Relaxed structures from a DFT study of Sr on Si's site in GeSi3 (P-4m2)

They can include metastable forms and reference structures, such as a clean host or a free molecule. Learned potentials proposed many of the starting structures, and made any amorphous part.

A periodic cell (Ge12Si35Sr, charge -2), relaxed in r2SCAN:
48
Lattice="-3.8855 -7.7711 -5.4926 3.8855 -7.7711 5.4926 -7.7711 3.8855 5.4926" pbc="T T T"
Si -5.864 -5.833 -2.881
Sr -1.891 -5.829 -1.685
Si -1.924 -11.633 -1.508
Si -5.846 -7.754 -1.504
Si -5.866 -3.906 -1.51
Si -1.881 -8.82 -0.654
Si -1.936 -2.83 -0.683
Ge -7.755 -3.843 -0.052
Ge -0.032 -11.706 -0.031
Ge -3.963 -7.799 -0.001
Ge -3.983 -3.912 -0.012
Si -0.045 -9.735 1.321
Si -7.767 -5.798 1.324
Si -3.846 -1.938 1.328
Si 0.049 -13.607 1.427
Si -3.931 -9.752 1.362
Si -3.909 -5.848 1.387
Si 0.023 -5.8 1.379
Si -7.804 -1.93 1.391
Si 0.018 -1.896 1.36
Si -5.798 -1.91 2.631
Si -5.863 -9.743 2.724
Si -1.965 -9.715 2.673
Si -9.695 -5.771 2.68
Si -5.861 -5.838 2.72
Si -1.938 -5.831 2.697
Si -1.923 -1.953 2.685
Si -1.951 -7.783 4.016
Si 1.954 -7.789 3.978
Si -1.936 -3.881 4.034
Si -5.792 -3.846 3.99
Si -5.812 0.004 4
Si -5.861 -11.668 4.074
Si -5.848 -7.789 4.059
Ge -3.871 -7.797 5.442
Ge 0.011 -7.782 5.402
Ge -3.879 -3.886 5.436
Ge 0.018 -3.905 5.413
Ge -3.876 0.016 5.426
Ge 3.842 -7.731 5.462
Ge -7.634 -3.86 5.518
Ge -7.664 0.038 5.503
Si -3.916 -5.846 6.824
Si -0.05 -5.843 6.817
Si -3.887 -1.936 6.823
Si -5.859 -5.866 8.146
Si -1.986 -5.81 8.183
Si -5.805 -1.934 8.186

A periodic cell (Ge12Si35Sr), relaxed in r2SCAN:
48
Lattice="-3.8855 -7.7711 -5.4926 3.8855 -7.7711 5.4926 -7.7711 3.8855 5.4926" pbc="T T T"
Si -5.825 -5.827 -2.877
Sr -1.887 -5.818 -1.731
Si -5.839 -7.752 -1.497
Si -5.854 -3.909 -1.496
Si -1.934 -11.648 -1.444
Si -1.943 -8.605 -0.954
Si -1.942 -3.041 -0.939
Ge -0.015 -15.497 -0.022
Ge -0.016 -11.725 -0.013
Ge -3.967 -7.818 0.01
Ge -7.754 -3.839 -0.049
Ge -3.969 -3.831 0.01
Si -7.716 -5.818 1.292
Si 0.077 -13.618 1.434
Si -3.939 -9.751 1.416
Si -0.029 -9.782 1.379
Si -3.854 -5.826 1.367
Si -0.008 -5.821 1.352
Si -7.823 -1.935 1.384
Si -3.88 -1.899 1.413
Si 0.026 -1.875 1.396
Si -9.658 -5.866 2.603
Si -5.875 -9.734 2.746
Si -1.964 -9.707 2.717
Si -5.825 -5.854 2.697
Si -1.922 -5.827 2.715
Si -5.858 -1.922 2.661
Si -1.912 -1.942 2.711
Si -1.945 -7.766 4.046
Si 1.942 -7.773 4.044
Si -5.819 -3.88 3.994
Si -1.938 -3.877 4.045
Si -5.836 0.013 4.01
Si -5.848 -11.673 4.073
Si -5.841 -7.782 4.067
Ge -3.877 -7.806 5.446
Ge -3.895 -3.885 5.434
Ge -3.886 -0.005 5.42
Ge -0.005 -7.763 5.453
Ge -7.69 -3.949 5.516
Ge -0.003 -3.889 5.46
Ge -7.687 0.079 5.524
Si -3.884 -5.841 6.809
Si -3.892 -1.941 6.834
Si -0.038 -5.829 6.857
Si -5.833 -5.79 8.102
Si -1.984 -5.81 8.191
Si -5.818 -1.94 8.202

A periodic cell (Ge12Si35Sr, atomic moments summing to 0.8 μB), relaxed in r2SCAN:
48
Lattice="-3.8855 -7.7711 -5.4926 3.8855 -7.7711 5.4926 -7.7711 3.8855 5.4926" pbc="T T T"
Si -5.826 -5.832 -2.879
Sr -1.845 -5.872 -1.812
Si -1.945 -11.658 -1.48
Si -5.84 -7.75 -1.5
Si -5.848 -3.913 -1.507
Si -1.93 -3.054 -0.891
Si -1.928 -8.67 -0.823
Ge -7.754 -3.865 -0.067
Ge -0.035 -11.704 -0.033
Ge -3.98 -7.802 0.022
Ge -3.979 -3.857 0.014
Si -7.739 -5.812 1.314
Si -7.748 -1.932 1.305
Si 0.058 -13.611 1.395
Si -3.946 -9.751 1.409
Si -0.033 -9.773 1.376
Si -3.873 -5.827 1.383
Si -0.001 -5.812 1.376
Si -3.888 -1.906 1.401
Si 0.014 -1.87 1.396
Si -9.677 -5.848 2.65
Si -1.97 -9.703 2.713
Si -5.839 -5.843 2.708
Si -1.93 -5.819 2.717
Si -5.851 -1.92 2.673
Si -1.923 -1.947 2.716
Si -5.876 -9.736 2.751
Si -1.944 -7.759 4.039
Si 1.934 -7.761 4.011
Si -5.81 -3.875 4.007
Si -5.82 0.016 4.014
Si -5.859 -11.675 4.072
Si -5.853 -7.776 4.062
Si -1.936 -3.878 4.05
Ge -3.882 -7.774 5.431
Ge -0.003 -7.766 5.443
Ge -3.887 -3.88 5.441
Ge 0.004 -3.89 5.449
Ge -3.878 0.005 5.43
Ge 3.848 -7.735 5.455
Ge -7.667 -3.913 5.531
Ge -7.664 0.059 5.531
Si -3.891 -5.835 6.822
Si -0.035 -5.831 6.848
Si -3.888 -1.937 6.836
Si -5.837 -5.785 8.128
Si -1.976 -5.81 8.187
Si -5.818 -1.937 8.187

A periodic cell (Ge12Si35Sr, charge +2), relaxed in r2SCAN:
48
Lattice="-3.8855 -7.7711 -5.4926 3.8855 -7.7711 5.4926 -7.7711 3.8855 5.4926" pbc="T T T"
Sr -2.906 -6.054 -2.773
Si -6.012 -5.819 -2.807
Si -5.789 -7.764 -1.461
Si -1.895 -11.577 -1.367
Si -5.784 -3.885 -1.431
Si -1.77 -3.66 -1.266
Si -1.81 -8.251 -1.031
Ge -3.876 -11.649 -0.01
Ge -3.88 -7.795 0.028
Ge -7.702 -7.741 -0.019
Ge -11.522 -3.952 -0.017
Ge -3.819 -3.911 -0.032
Ge -7.702 -3.84 0.022
Si -1.049 -13.616 0.54
Si -3.886 -9.754 1.438
Si -7.667 -5.811 1.374
Si -3.828 -5.827 1.407
Si -3.857 -1.949 1.385
Si 0.031 -1.941 1.444
Si 0.045 -9.748 1.523
Si 0.05 -5.819 1.464
Si -7.806 -1.917 1.499
Si -9.631 -5.754 2.662
Si -5.811 -1.941 2.725
Si -1.922 -1.949 2.729
Si -5.824 -9.701 2.759
Si -1.942 -9.696 2.76
Si -5.765 -5.827 2.757
Si -1.905 -5.827 2.762
Si -5.736 -11.651 4.075
Si -5.754 -7.768 4.092
Si -1.935 -7.764 4.1
Si -5.752 -3.877 4.073
Si -1.918 -3.873 4.078
Si -5.748 0.006 4.075
Si 2.005 -7.648 4.181
Ge -3.848 -7.781 5.54
Ge 0.001 -7.778 5.49
Ge -7.696 -7.683 5.462
Ge -3.84 -3.864 5.495
Ge -7.595 -3.911 5.602
Ge -7.618 -0.003 5.56
Si -3.887 -5.797 6.887
Si -0.152 -5.833 6.869
Si -3.846 -1.914 6.879
Si -5.757 -1.871 8.25
Si -5.766 -5.79 8.282
Si -2.007 -5.818 8.259

A periodic cell (Ge12Si35Sr, charge +2, atomic moments summing to 0.9 μB), relaxed in r2SCAN:
48
Lattice="-3.8855 -7.7711 -5.4926 3.8855 -7.7711 5.4926 -7.7711 3.8855 5.4926" pbc="T T T"
Sr -2.844 -6.158 -2.817
Si -5.978 -5.799 -2.736
Si -1.903 -11.62 -1.385
Si -5.789 -7.769 -1.436
Si -5.796 -3.856 -1.394
Si -1.812 -3.712 -1.285
Si -1.817 -8.3 -0.989
Ge -3.869 -11.642 -0.004
Ge -3.882 -7.781 0.045
Ge -7.706 -7.737 -0.001
Ge -3.826 -3.875 -0.007
Ge -7.724 -3.822 0.044
Si -1.039 -13.575 0.634
Si -3.878 -9.751 1.445
Si -7.68 -5.801 1.39
Si -3.826 -5.807 1.415
Si 0.047 -5.799 1.443
Si -3.866 -1.923 1.407
Si 0.021 -1.911 1.433
Si 0.033 -9.753 1.476
Si -7.757 -1.891 1.484
Si -9.648 -5.792 2.676
Si -1.92 -1.94 2.739
Si -5.819 -9.7 2.761
Si -1.928 -9.693 2.759
Si -5.767 -5.819 2.759
Si -1.897 -5.817 2.758
Si -5.799 -1.922 2.758
Si -5.759 -11.635 4.094
Si -5.746 -7.768 4.088
Si -1.913 -7.756 4.091
Si 1.963 -7.754 4.063
Si -5.743 -3.873 4.079
Si -1.911 -3.869 4.082
Si -5.753 0.024 4.091
Ge -3.829 -7.768 5.523
Ge 0.027 -7.774 5.482
Ge -7.699 -7.687 5.451
Ge -3.832 -3.868 5.5
Ge -7.646 0.023 5.536
Ge -7.599 -3.891 5.585
Si -3.873 -5.806 6.885
Si -0.097 -5.826 6.877
Si -3.841 -1.916 6.881
Si -5.786 -5.821 8.227
Si -5.766 -1.908 8.231
Si -1.982 -5.809 8.259
Ge -3.856 -3.948 10.903

A periodic cell (Ge12Si35Sr, charge -1, atomic moments summing to 0.4 μB), relaxed in r2SCAN:
48
Lattice="-3.8855 -7.7711 -5.4926 3.8855 -7.7711 5.4926 -7.7711 3.8855 5.4926" pbc="T T T"
Si -5.854 -5.829 -2.879
Sr -1.889 -5.833 -1.696
Si -1.925 -11.635 -1.48
Si -5.845 -7.753 -1.503
Si -5.862 -3.9 -1.511
Si -1.908 -8.746 -0.754
Si -1.94 -2.923 -0.781
Ge -7.756 -3.845 -0.057
Ge -0.019 -11.706 -0.028
Ge -3.971 -7.801 0.006
Ge -3.985 -3.88 0.001
Si -0.03 -9.752 1.345
Si -7.745 -5.808 1.303
Si 0.053 -13.607 1.424
Si -3.937 -9.748 1.386
Si -3.891 -5.837 1.381
Si 0.008 -5.81 1.375
Si -7.81 -1.937 1.384
Si -3.86 -1.917 1.36
Si 0.031 -1.885 1.386
Si -5.824 -1.915 2.643
Si -5.87 -9.741 2.732
Si -1.963 -9.705 2.683
Si -9.669 -5.801 2.652
Si -5.851 -5.844 2.709
Si -1.936 -5.831 2.707
Si -1.917 -1.949 2.695
Si -1.949 -7.778 4.029
Si 1.95 -7.784 4.002
Si -5.803 -3.861 3.989
Si -1.937 -3.881 4.038
Si -5.827 0.007 4.003
Si -5.858 -11.674 4.069
Si -5.843 -7.786 4.056
Ge -3.876 -7.802 5.442
Ge 0.006 -7.772 5.418
Ge -3.887 -3.885 5.434
Ge 0.01 -3.89 5.43
Ge -3.884 0.004 5.42
Ge 3.853 -7.734 5.465
Ge -7.648 -3.892 5.521
Ge -7.666 0.054 5.526
Si -3.899 -5.846 6.815
Si -0.046 -5.834 6.824
Si -3.891 -1.939 6.827
Si -5.842 -5.842 8.128
Si -1.983 -5.813 8.184
Si -5.81 -1.935 8.197

A periodic cell (Ge12Si35Sr, charge +1, atomic moments summing to 0.4 μB), relaxed in r2SCAN:
48
Lattice="-3.8855 -7.7711 -5.4926 3.8855 -7.7711 5.4926 -7.7711 3.8855 5.4926" pbc="T T T"
Si -5.755 -5.829 -2.834
Sr -1.887 -5.808 -1.642
Si -5.831 -7.76 -1.469
Si -5.82 -3.893 -1.476
Si -1.94 -11.644 -1.432
Si -1.938 -8.616 -0.919
Si -1.918 -3.006 -0.886
Ge -7.771 -3.888 -0.078
Ge -3.963 -7.824 0.031
Ge -3.955 -3.821 0.039
Si 0.117 -13.608 1.339
Si -7.745 -5.83 1.302
Si -7.858 -1.943 1.285
Si -3.925 -9.758 1.429
Si -0.004 -9.775 1.414
Si -3.86 -5.826 1.378
Si -0.011 -5.827 1.387
Si -3.952 -1.892 1.435
Si -0.014 -1.889 1.421
Si -9.681 -5.851 2.622
Si -5.878 -9.735 2.733
Si -1.952 -9.706 2.727
Si -5.841 -5.835 2.683
Si -1.937 -5.824 2.734
Si -5.944 -1.924 2.709
Si -1.963 -1.942 2.734
Si -5.846 -11.689 4.035
Si -5.846 -7.768 4.026
Si -5.84 -3.889 4.016
Si -5.846 0.02 4.025
Si -1.941 -7.772 4.054
Si 1.942 -7.788 4.06
Si -1.946 -3.876 4.062
Ge -3.902 -7.77 5.414
Ge -3.903 -3.881 5.436
Ge -3.893 -0.008 5.423
Ge -7.763 -7.786 5.456
Ge -0.008 -7.771 5.462
Ge -7.688 -3.95 5.549
Ge -0.003 -3.882 5.464
Ge -7.672 0.066 5.558
Si -3.857 -5.834 6.805
Si 0.026 -5.829 6.843
Si -3.9 -1.943 6.837
Si -5.792 -5.809 8.119
Si -1.935 -5.827 8.169
Si -5.814 -1.941 8.222
Ge -3.878 -3.888 10.947

A periodic cell (Ge12Si35Sr, charge -2), relaxed in r2SCAN:
48
Lattice="-3.8855 -7.7711 -5.4926 3.8855 -7.7711 5.4926 -7.7711 3.8855 5.4926" pbc="T T T"
Si -5.82 -5.894 -2.778
Si -2 -9.726 -2.725
Si -2.034 -11.698 -1.439
Si -5.907 -7.781 -1.4
Si -5.914 -3.988 -1.394
Si -1.981 -7.855 -1.34
Si -1.898 -3.847 -1.313
Ge -0.053 -15.345 0.019
Ge -3.95 -7.795 0.009
Ge -7.852 -3.948 -0.012
Ge -3.921 -3.899 -0.018
Ge -0.056 -7.734 0.084
Ge 0.004 -3.73 0.102
Si -3.921 -9.754 1.395
Si -7.831 -5.862 1.425
Si -3.912 -5.835 1.381
Si -0.048 -5.739 1.415
Si -7.726 -1.986 1.362
Si -3.879 -1.973 1.414
Si -0.017 -1.744 1.408
Sr 0.712 -12.823 1.45
Si -0.037 -9.697 1.51
Si -5.86 -9.833 2.727
Si -5.857 -5.866 2.731
Si -2.007 -9.791 2.796
Si 1.93 -9.744 2.775
Si -1.981 -5.853 2.753
Si 1.885 -5.877 2.758
Si -5.842 -1.992 2.755
Si -1.946 -1.948 2.751
Si -8.723 -1.985 3.484
Si -5.808 -7.855 3.999
Si -5.922 -11.768 4.066
Si -1.961 -7.815 4.078
Si 1.928 -7.808 4.095
Si -5.918 -3.933 4.093
Si -1.98 -3.912 4.086
Si -5.893 -0.044 4.093
Ge -7.8 -6.774 4.791
Ge -3.91 -7.804 5.473
Ge -0.017 -7.806 5.492
Ge -3.946 -3.915 5.483
Ge -0.043 -3.942 5.515
Ge -3.943 -0.032 5.511
Si -3.929 -5.867 6.881
Si -0.017 -5.886 6.917
Si -3.945 -1.985 6.899
Si -1.969 -5.912 8.217

A periodic cell (Ge12Si35Sr), relaxed in r2SCAN:
48
Lattice="-3.8855 -7.7711 -5.4926 3.8855 -7.7711 5.4926 -7.7711 3.8855 5.4926" pbc="T T T"
Si -2.017 -5.827 -2.758
Si -6.764 -5.913 -2.049
Si -1.966 -11.687 -1.518
Si -5.787 -7.902 -1.373
Si -1.888 -7.762 -1.443
Si -1.889 -3.937 -1.41
Si -5.886 -3.866 -1.285
Ge -3.845 -11.683 -0.016
Ge -3.815 -7.794 -0.018
Ge -3.837 -3.891 -0.016
Ge -7.828 -3.817 0.088
Si 0.032 -1.875 1.332
Si -3.865 -9.742 1.37
Si 0.032 -9.69 1.369
Si -7.739 -5.837 1.379
Si -3.829 -5.839 1.355
Si 0.023 -5.811 1.393
Si -3.877 -1.973 1.405
Sr -0.821 -12.944 1.487
Si -7.814 -1.907 1.498
Si -5.802 -9.795 2.713
Si -1.932 -9.778 2.718
Si -1.912 -5.886 2.737
Si -9.702 -5.804 2.699
Si -5.762 -5.835 2.687
Si -1.895 -1.996 2.697
Si -5.816 -1.97 2.751
Si 1.988 -7.87 4.049
Si -5.658 -7.817 3.972
Si -5.823 -11.706 4.088
Si -1.901 -7.835 4.078
Si -5.781 -3.915 4.07
Si -1.902 -3.933 4.056
Si -5.809 -0.05 4.09
Ge -7.673 -7.188 4.935
Ge -7.753 -11.551 5.466
Ge -3.83 -7.796 5.52
Ge 0.06 -7.84 5.463
Ge -3.844 -3.9 5.478
Ge -7.738 -3.846 5.458
Ge -3.867 -0.051 5.51
Ge -7.745 0.03 5.507
Si -0.088 -5.895 6.851
Si -3.888 -5.838 6.865
Si -3.885 -1.996 6.915
Si -5.809 -5.902 8.199
Si -1.96 -5.878 8.241
Si -5.823 -2.037 8.229

A periodic cell (Ge12Si35Sr, charge +2), relaxed in r2SCAN:
48
Lattice="-3.8855 -7.7711 -5.4926 3.8855 -7.7711 5.4926 -7.7711 3.8855 5.4926" pbc="T T T"
Si -6.638 -5.875 -2.071
Si -1.962 -11.646 -1.491
Si -1.915 -7.755 -1.452
Si -1.926 -3.922 -1.466
Si -5.822 -7.896 -1.313
Si -5.789 -3.834 -1.337
Ge -3.845 -11.668 0.018
Ge -3.825 -7.771 -0.013
Ge -7.767 -3.918 0.01
Ge -3.81 -3.902 -0.011
Sr -0.866 -13.024 1.318
Si -3.871 -9.713 1.377
Si 0.018 -9.667 1.408
Si -7.737 -5.876 1.391
Si -3.818 -5.833 1.37
Si 0.015 -5.826 1.407
Si -3.858 -1.977 1.414
Si 0.016 -1.951 1.397
Si -7.775 -1.949 1.444
Si -9.778 -1.993 2.626
Si -5.813 -9.755 2.704
Si -1.941 -9.726 2.725
Si -9.695 -5.804 2.703
Si -5.754 -5.817 2.68
Si -5.81 -1.979 2.736
Si -1.915 -1.986 2.735
Si -1.908 -5.86 2.753
Si -5.655 -7.787 3.971
Si -5.787 -11.673 4.055
Si -1.891 -7.792 4.103
Si 1.972 -7.784 4.117
Si -5.781 -3.91 4.067
Si -1.898 -3.925 4.089
Si -5.83 -0.039 4.096
Ge -7.652 -7.137 4.964
Ge -7.746 -3.844 5.432
Ge -7.68 3.783 5.438
Ge -3.835 -7.814 5.511
Ge 0.045 -7.822 5.523
Ge -3.851 -3.921 5.477
Ge -3.916 -0.092 5.546
Ge -7.785 -0.026 5.457
Si -3.924 -5.851 6.861
Si -0.128 -5.859 6.929
Si -3.895 -2.026 6.92
Si -5.814 -5.852 8.221
Si -2.041 -5.869 8.246
Si -5.819 -1.988 8.242

A periodic cell (Ge12Si35Sr, charge +2, atomic moments summing to 0.9 μB), relaxed in r2SCAN:
48
Lattice="-3.8855 -7.7711 -5.4926 3.8855 -7.7711 5.4926 -7.7711 3.8855 5.4926" pbc="T T T"
Si -6.691 -5.898 -2.087
Si -1.956 -11.648 -1.5
Si -1.935 -7.794 -1.442
Si -1.945 -3.906 -1.44
Si -5.83 -7.904 -1.326
Si -5.845 -3.855 -1.31
Ge -3.844 -11.669 -0.002
Ge -3.841 -7.785 -0.008
Ge -11.583 -3.893 -0.023
Ge -7.804 -3.88 0.044
Ge -3.843 -3.896 -0.005
Si 0 -1.941 1.349
Sr -0.819 -12.994 1.434
Si -3.875 -9.727 1.378
Si 0.024 -9.696 1.421
Si -7.745 -5.86 1.384
Si -3.825 -5.838 1.362
Si 0.016 -5.841 1.395
Si -3.873 -1.973 1.41
Si -7.762 -1.94 1.431
Si -5.813 -9.762 2.712
Si -1.95 -9.747 2.727
Si -1.91 -5.873 2.736
Si -9.722 -5.808 2.669
Si -5.762 -5.804 2.669
Si -9.676 -1.973 2.735
Si -1.916 -1.989 2.718
Si -5.803 -1.954 2.75
Si -5.65 -7.777 3.967
Si -5.804 -11.68 4.07
Si -1.891 -7.806 4.089
Si 1.987 -7.805 4.102
Si -5.774 -3.902 4.059
Si -1.897 -3.926 4.069
Si -5.82 -0.024 4.086
Ge -7.646 -7.166 4.977
Ge -7.742 -3.877 5.421
Ge -3.828 -7.8 5.503
Ge 0.051 -7.833 5.494
Ge -3.844 -3.918 5.474
Ge -3.909 -0.082 5.545
Ge -7.771 -0.028 5.461
Si -0.111 -5.878 6.87
Si -3.902 -5.849 6.861
Si -3.889 -2.017 6.918
Si -2 -5.856 8.236
Si -5.801 -5.846 8.219
Si -5.816 -2.005 8.232

A periodic cell (Ge12Si35Sr, charge -1, atomic moments summing to 0.5 μB), relaxed in r2SCAN:
48
Lattice="-3.8855 -7.7711 -5.4926 3.8855 -7.7711 5.4926 -7.7711 3.8855 5.4926" pbc="T T T"
Si -1.999 -5.829 -2.746
Si -6.76 -5.886 -2.074
Si -1.981 -11.677 -1.532
Si -5.802 -7.874 -1.375
Si -1.883 -7.762 -1.436
Si -1.869 -3.945 -1.406
Si -5.869 -3.855 -1.303
Ge -3.822 -7.796 -0.023
Ge -3.825 -3.883 -0.024
Ge -7.811 -3.844 0.075
Si 0.04 -1.851 1.322
Sr -0.741 -12.945 1.426
Si -3.871 -9.746 1.374
Si 0.025 -9.69 1.389
Si -7.731 -5.86 1.379
Si -3.836 -5.831 1.35
Si 0.023 -5.797 1.393
Si -3.865 -1.971 1.412
Si -7.807 -1.934 1.506
Si -5.808 -9.814 2.728
Si -1.937 -9.76 2.734
Si -5.761 -5.859 2.706
Si -1.917 -5.87 2.734
Si -9.703 -5.805 2.694
Si -1.883 -1.973 2.698
Si 1.935 -5.928 2.757
Si -5.809 -1.975 2.755
Si -5.684 -7.84 3.992
Si -5.828 -11.728 4.089
Si 1.991 -7.885 4.051
Si -1.915 -7.818 4.083
Si -5.799 -3.921 4.076
Si -1.924 -3.918 4.052
Si -5.801 -0.05 4.095
Ge -7.699 -7.052 4.866
Ge -7.762 -11.55 5.469
Ge -3.847 -7.825 5.523
Ge 0.058 -7.843 5.455
Ge -7.746 -3.85 5.496
Ge -3.86 -3.923 5.491
Ge 0.026 -3.914 5.461
Ge -3.866 -0.083 5.528
Ge -7.735 0.046 5.522
Si -0.072 -5.891 6.828
Si -3.889 -5.868 6.876
Si -3.898 -2.021 6.93
Si -5.82 -5.916 8.209
Si -1.936 -5.882 8.23

A periodic cell (Ge12Si35Sr, charge +1, atomic moments summing to 0.5 μB), relaxed in r2SCAN:
48
Lattice="-3.8855 -7.7711 -5.4926 3.8855 -7.7711 5.4926 -7.7711 3.8855 5.4926" pbc="T T T"
Si -1.999 -5.857 -2.806
Si -6.71 -5.912 -2.068
Si -1.959 -11.667 -1.504
Si -1.898 -7.768 -1.444
Si -1.916 -3.925 -1.445
Si -5.804 -7.91 -1.342
Si -5.853 -3.863 -1.302
Ge -3.843 -11.677 -0.004
Ge -3.818 -7.786 -0.016
Ge -3.828 -3.894 -0.019
Ge -7.801 -3.853 0.064
Sr -0.839 -12.97 1.427
Si -3.864 -9.733 1.371
Si 0.027 -9.678 1.392
Si -7.734 -5.85 1.388
Si -3.822 -5.834 1.354
Si 0.018 -5.815 1.394
Si -3.874 -1.978 1.41
Si 0.019 -1.921 1.368
Si -7.791 -1.924 1.471
Si -5.802 -9.772 2.709
Si -1.936 -9.764 2.724
Si -1.91 -5.878 2.739
Si -9.699 -5.81 2.699
Si -5.751 -5.821 2.679
Si -5.814 -1.969 2.75
Si -1.911 -1.999 2.717
Si -5.651 -7.795 3.965
Si -5.798 -11.686 4.073
Si -1.897 -7.819 4.086
Si 1.971 -7.816 4.082
Si -5.782 -3.911 4.069
Si -1.9 -3.937 4.07
Si -5.815 -0.037 4.093
Ge -7.656 -7.168 4.953
Ge -7.717 -11.665 5.453
Ge -3.832 -7.802 5.513
Ge 0.044 -7.833 5.495
Ge -3.847 -3.906 5.477
Ge -7.74 -3.846 5.452
Ge -3.889 -0.065 5.532
Ge -7.768 0.004 5.474
Si -0.114 -5.878 6.881
Si -3.907 -5.841 6.859
Si -3.885 -2.006 6.916
Si -5.81 -5.868 8.213
Si -2.004 -5.868 8.241
Si -5.821 -2.005 8.229

A periodic cell (Ge12Si35Sr, charge +1, atomic moments summing to 0.5 μB), relaxed in r2SCAN:
48
Lattice="-3.8855 -7.7711 -5.4926 3.8855 -7.7711 5.4926 -7.7711 3.8855 5.4926" pbc="T T T"
Sr -2.968 -6.008 -4.099
Si -5.758 -5.834 -2.802
Si -2.055 -11.634 -1.5
Si -5.85 -7.737 -1.429
Si -5.868 -3.927 -1.427
Si -1.978 -3.825 -1.389
Si -1.93 -7.845 -1.332
Ge -3.918 -7.767 -0.008
Ge 0.012 -7.85 0.044
Ge -7.776 -3.909 0.018
Ge -3.924 -3.891 -0.008
Si -0.05 -9.83 1.42
Si -3.896 -9.72 1.373
Si -7.756 -5.852 1.395
Si -0.041 -5.85 1.368
Si -3.869 -5.829 1.382
Si -3.815 -1.958 1.383
Si -7.597 -1.942 1.405
Si -0.007 -1.874 1.427
Si -5.845 -9.709 2.706
Si -9.705 -5.794 2.692
Si -5.804 -5.811 2.711
Si -1.951 -5.84 2.748
Si -1.984 -9.745 2.754
Si -5.711 -1.952 2.761
Si -1.933 -1.934 2.761
Si -8.697 -1.936 3.504
Si -5.803 -11.672 4.022
Si -5.83 -7.761 4.035
Si 1.798 -7.797 3.95
Si -1.957 -7.797 4.075
Si -5.834 -3.904 4.091
Si -1.951 -3.892 4.078
Si -5.807 0.007 4.073
Ge -7.862 -7.586 5.246
Ge -3.903 -7.78 5.484
Ge -0.028 -7.79 5.493
Ge -3.89 -3.898 5.482
Ge -0.029 -3.902 5.493
Ge -7.778 0.014 5.457
Ge -3.879 -0.013 5.489
Si -3.878 -5.839 6.869
Si 0.059 -5.843 6.886
Si -3.907 -1.957 6.872
Si -5.85 -5.876 8.148
Si -1.909 -5.86 8.183
Si -5.864 -1.932 8.172
Ge -3.986 -4.298 10.606

A periodic cell (Ge12Si35Sr, charge +1, atomic moments summing to 0.4 μB), relaxed in r2SCAN:
48
Lattice="-3.8855 -7.7711 -5.4926 3.8855 -7.7711 5.4926 -7.7711 3.8855 5.4926" pbc="T T T"
Sr -3.569 -5.841 -3.052
Si -6.437 -5.83 -2.466
Si -1.97 -11.669 -1.464
Si -5.901 -7.812 -1.374
Si -5.923 -3.851 -1.351
Si -1.85 -7.859 -1.284
Si -1.885 -3.799 -1.297
Ge -3.888 -7.761 -0.016
Ge -7.866 -3.872 0.022
Ge -3.909 -3.886 0.003
Ge 0.057 -7.916 0.085
Ge 0.039 -3.779 0.058
Si -3.907 -9.738 1.337
Si -0.016 -9.953 1.437
Si -0.014 -5.851 1.366
Si -7.795 -5.827 1.392
Si -3.899 -5.831 1.391
Si -7.777 -1.907 1.369
Si -3.89 -1.932 1.39
Si 0.03 -1.729 1.432
Si -1.984 -9.751 2.711
Si 1.923 -9.767 2.724
Si -5.837 -9.721 2.665
Si -5.848 -5.815 2.706
Si -1.944 -5.834 2.715
Si 1.896 -5.839 2.701
Si -5.85 -1.937 2.713
Si -1.942 -1.916 2.699
Si -9.701 -5.783 2.761
Si -8.595 -1.928 3.559
Si -5.852 -11.652 4.008
Si -5.847 -7.789 4.004
Si -1.965 -7.787 4.04
Si 1.883 -7.773 4.023
Si -1.961 -3.879 4.033
Si -5.856 -3.893 4.054
Si -5.855 0.017 4.052
Ge -7.803 -11.51 5.339
Ge -7.785 -7.972 5.352
Ge -3.926 -7.779 5.425
Ge -0.03 -7.807 5.442
Ge -3.91 -3.893 5.44
Ge -0.02 -3.883 5.419
Ge -3.954 -0.017 5.518
Si -3.957 -5.843 6.831
Si -0.161 -5.836 6.784
Si -3.931 -1.983 6.875
Si -2.044 -5.842 8.173

A periodic cell (Ge12Si35Sr), relaxed in r2SCAN:
48
Lattice="-3.8855 -7.7711 -5.4926 3.8855 -7.7711 5.4926 -7.7711 3.8855 5.4926" pbc="T T T"
Si -1.98 -5.827 -2.771
Si -5.781 -5.849 -2.717
Si -2.003 -11.61 -1.432
Si -5.825 -7.755 -1.363
Si -1.917 -7.727 -1.394
Si -5.828 -3.938 -1.363
Si -1.915 -3.936 -1.389
Ge -7.752 -7.793 0.04
Ge -3.861 -7.773 0.02
Ge 0.004 -7.773 0.041
Ge -3.852 -3.88 0.013
Ge 0.012 -3.904 0.047
Ge -3.874 -11.684 0.086
Ge -7.732 -3.886 0.08
Sr -0.054 -13.641 0.373
Si -3.868 -9.706 1.437
Si -7.741 -5.855 1.425
Si -3.829 -5.821 1.402
Si -3.841 -1.975 1.446
Si -0.034 -9.706 1.532
Si 0.008 -5.843 1.458
Si -7.754 -1.963 1.512
Si 0.013 -1.967 1.537
Si 1.94 -9.787 2.741
Si -5.77 -5.808 2.729
Si -5.832 -9.73 2.775
Si -1.978 -9.74 2.84
Si -9.672 -5.782 2.763
Si -1.926 -5.847 2.807
Si 1.978 -5.848 2.799
Si -5.783 -1.961 2.789
Si -1.939 -1.947 2.827
Si 1.875 -7.861 4.045
Si -5.73 -11.724 4.064
Si -5.734 -7.743 4.068
Si -5.81 -3.901 4.124
Si -1.918 -3.902 4.145
Si -5.807 -0.025 4.131
Si -1.925 -7.788 4.153
Ge -7.757 3.033 5.017
Ge -7.752 -6.994 5.057
Ge -3.874 -3.908 5.532
Ge -3.86 -7.809 5.571
Ge 0.025 -7.802 5.561
Si -3.892 -5.847 6.916
Si -3.881 -1.959 6.924
Si 0.043 -5.87 6.968
Si -1.929 -5.892 8.226
